Relaxed point defects in LiAl2AsS2 (Cmc21)

Each is one defect in a periodic cell, named by the atoms that it adds and removes. Nearby atoms may have rearranged, and its site needn't be the most stable one. Unless it was free, the lattice is the bulk crystal's, which may come from another functional.

P in place of one S atom (Al16As8Li8PS15, charge +1), loosely relaxed in r2SCAN:
48
Lattice="-7.6543 0 6.4078 -7.6543 0 -6.4078 -5.7407 -10.2549 0" pbc="T T T"
S -13.339 -7.968 -4.058
S -9.502 -7.983 -4.081
As -11.328 -4.652 -4.138
As -7.57 -4.528 -4.103
S -9.767 -1.235 -3.822
S -5.899 -1.173 -3.824
Al -9.43 -5.861 -3.359
Al -13.244 -5.845 -3.347
Al -7.81 -2.284 -3.178
Li -15.257 -9.131 -3.098
Li -11.421 -9.1 -3.06
Al -11.572 -2.49 -3.101
As -13.365 -5.757 -0.917
As -5.687 -5.778 -0.918
As -17.162 -5.74 -0.915
As -9.525 -5.744 -0.92
S -11.575 -2.351 -0.851
S -3.925 -2.364 -0.859
S -7.795 -2.339 -0.935
S -19.061 -9.058 -0.662
S -15.477 -2.309 -0.674
S -15.227 -9.068 -0.624
S -7.595 -9.06 -0.606
S -11.389 -9.055 -0.535
Al -7.602 -4.461 -0.259
Al -11.455 -4.486 -0.17
Al -3.794 -4.501 -0.157
Al -15.274 -4.498 -0.112
Li -5.888 -1.201 -0.092
Al -17.138 -7.996 0.065
Al -13.33 -7.979 0.092
Al -5.676 -7.998 0.089
Al -9.474 -7.933 0.088
Li -9.653 -1.168 0.093
Li -13.462 -1.148 0.105
Li -2.111 -1.126 0.163
As -7.298 -4.259 2.197
S -9.331 -7.676 2.339
As -11.42 -4.449 2.272
P -6.117 -2.078 2.316
S -13.337 -7.92 2.356
S -9.804 -1.138 2.609
Al -13.296 -5.772 3.055
Al -9.443 -5.541 3.086
Li -15.262 -9.061 3.33
Al -11.678 -2.257 3.302
Li -11.304 -8.599 3.37
Al -8.023 -2.091 3.548

P in place of one S atom (Al16As8Li8PS15, atomic moments summing to 0.5 μB), relaxed in r2SCAN:
48
Lattice="-7.6543 0 6.4078 -7.6543 0 -6.4078 -5.7407 -10.2549 0" pbc="T T T"
S -13.385 -7.904 -4.064
S -9.564 -7.923 -4.065
As -11.473 -4.509 -4.111
As -7.652 -4.524 -4.11
S -9.539 -1.202 -3.806
S -5.752 -1.211 -3.82
Al -13.394 -5.758 -3.354
Al -9.564 -5.781 -3.35
Li -15.275 -9.102 -3.108
Li -11.475 -9.094 -3.137
Al -11.439 -2.282 -3.073
Al -7.651 -2.299 -3.12
As -17.221 -5.761 -0.907
As -5.738 -5.758 -0.901
As -13.396 -5.734 -0.911
As -9.556 -5.746 -0.907
S -3.83 -2.355 -0.866
S -7.652 -2.345 -0.864
S -15.351 -2.336 -0.804
S -11.452 -2.339 -0.809
S -11.466 -9.005 -0.659
S -19.124 -9.068 -0.631
S -15.292 -9.055 -0.62
S -7.642 -9.06 -0.618
Al -15.316 -4.488 -0.141
Al -11.474 -4.49 -0.143
Al -7.648 -4.48 -0.146
Al -3.826 -4.49 -0.145
Li -5.744 -1.109 -0.055
Al -17.209 -7.984 0.082
Al -13.387 -7.961 0.072
Al -9.549 -7.967 0.078
Al -5.733 -7.981 0.086
Li -13.402 -1.189 0.093
Li -9.543 -1.163 0.121
Li -1.956 -1.164 0.129
S -13.404 -7.921 2.338
S -9.535 -7.919 2.343
As -11.483 -4.526 2.298
As -7.66 -4.494 2.297
P -5.75 -1.321 2.453
S -9.619 -1.202 2.599
Al -13.395 -5.78 3.063
Al -9.566 -5.774 3.061
Li -15.313 -9.105 3.299
Li -11.478 -8.987 3.304
Al -11.503 -2.299 3.287
Al -7.715 -2.267 3.342

P in place of one S atom (Al32As16Li16PS31, charge -1), relaxed in r2SCAN:
96
Lattice="3.8271 0 12.8156 5.7407 -10.2549 -6.4078 5.7407 10.2549 -6.4078" pbc="T T T"
S 9.57 -1.202 -10.235
Li 9.571 1.164 -9.516
S 7.661 -2.336 -7.279
As 7.654 4.499 -7.324
S 9.57 1.203 -7.027
Al 7.656 -4.472 -6.534
Al 5.745 -7.966 -6.314
Li 9.554 -1.161 -6.287
Li 5.737 -1.15 -6.345
Al 7.648 2.279 -6.319
Al 11.477 2.291 -6.316
S 5.741 -7.909 -4.053
As 3.811 -4.482 -4.102
As 7.672 -4.487 -4.099
S 3.828 2.362 -4.062
S 7.656 2.358 -4.06
As 5.742 5.76 -4.117
As 9.573 5.754 -4.118
S 11.478 2.334 -4.05
P 5.742 -1.079 -3.907
S 9.599 -1.219 -3.814
Al 9.558 -5.778 -3.36
Al 5.739 -5.74 -3.373
Al 3.824 4.497 -3.355
Al 7.659 4.495 -3.362
Al 11.477 -2.281 -3.115
Al 3.909 -2.197 -3.137
Al 7.571 -2.2 -3.137
Li 9.553 1.138 -3.122
Li 5.742 1.192 -3.087
Li 13.401 1.151 -3.116
Al 5.741 7.977 -3.112
As 9.572 -5.763 -0.912
As 5.739 -5.748 -0.918
As 3.824 4.508 -0.908
As 7.659 4.511 -0.915
As 11.487 4.507 -0.91
S 3.792 -2.345 -0.84
S 7.686 -2.348 -0.84
S 11.491 -2.34 -0.848
S 5.735 7.923 -0.849
S 7.653 -9.049 -0.613
S 1.915 1.211 -0.618
S 5.743 1.228 -0.6
S 9.569 1.214 -0.623
S 13.398 1.211 -0.625
Al 3.822 -4.474 -0.161
Al 7.66 -4.48 -0.165
Al 11.483 -4.49 -0.159
Al 5.741 5.77 -0.147
Al 9.573 5.773 -0.149
Li 5.738 -1.178 0.02
Li 1.905 -1.16 0.093
Li 9.572 -1.159 0.084
Li 13.394 -1.154 0.094
Al 3.83 2.285 0.099
Al 7.653 2.29 0.094
Al 11.482 2.287 0.089
Li 7.656 9.092 0.098
As 7.657 -4.517 2.281
As 11.479 -4.501 2.283
S 11.478 2.324 2.349
As 5.741 5.743 2.295
As 9.567 5.745 2.294
S 9.582 -7.921 2.361
S 3.832 2.32 2.362
S 7.659 2.335 2.356
S 5.743 -1.21 2.548
S 1.915 -1.204 2.588
S 9.567 -1.213 2.572
S 7.655 9.038 2.585
Al 11.491 4.482 3.044
Al 5.742 -5.769 3.055
Al 9.57 -5.768 3.06
Al 7.655 4.484 3.054
Al 3.839 -2.28 3.284
Al 7.647 -2.294 3.274
Al 11.481 -2.285 3.288
Li 5.75 1.144 3.295
Li 1.909 1.163 3.303
Li 9.569 1.152 3.276
Al 9.573 7.975 3.293
As 9.57 -5.744 5.504
S 7.647 -2.339 5.527
As 7.657 4.497 5.498
S 3.834 -2.331 5.55
S 9.556 7.915 5.56
S 9.571 1.236 5.739
S 5.743 1.199 5.788
Al 7.657 -4.472 6.279
Al 9.571 5.767 6.252
Li 5.755 -1.165 6.523
Al 3.835 2.278 6.503
Al 7.666 2.272 6.496
S 5.709 -1.219 8.997
Li 5.764 1.136 9.699
